Relaxed crystal structures

ThTe2 (Pnma), relaxed in r2SCAN:
{"group": "Pnma", "cell": {"a": 8.268, "b": 4.686, "c": 9.918}, "sites": [["Th", "4c", 0.2547, 0.25, 0.1266], ["Te", "4c", 0.1396, 0.25, 0.4297], ["Te", "4c", 0.0295, 0.25, 0.8394]]}

ThTe2 (Pnma), relaxed in r2SCAN:
{"group": "Pnma", "cell": {"a": 11.809, "b": 4.671, "c": 7.989}, "sites": [["Th", "4c", 0.1744, 0.25, 0.1287], ["Te", "4c", 0.3933, 0.25, 0.3705], ["Te", "4c", 0.3802, 0.25, 0.8801]]}

ZrTe2 (Pnma), relaxed in r2SCAN:
{"group": "Pnma", "cell": {"a": 11.209, "b": 4.206, "c": 7.585}, "sites": [["Zr", "4c", 0.1827, 0.25, 0.1302], ["Te", "4c", 0.3939, 0.25, 0.3756], ["Te", "4c", 0.3812, 0.25, 0.8828]]}

ThPo2 (Pnma), relaxed in r2SCAN:
{"group": "Pnma", "cell": {"a": 12.202, "b": 4.713, "c": 8.202}, "sites": [["Th", "4c", 0.1768, 0.25, 0.1278], ["Po", "4c", 0.3949, 0.25, 0.3675], ["Po", "4c", 0.3836, 0.25, 0.8829]]}

Ca2Ge (P-62m), relaxed in r2SCAN:
{"group": "P-62m", "cell": {"a": 7.908, "c": 4.651}, "sites": [["Ca", "3f", 0.2574, 0, 0], ["Ca", "3g", 0.5833, 0, 0.5], ["Ge", "1b", 0, 0, 0.5], ["Ge", "2c", "1/3", "2/3", 0]]}
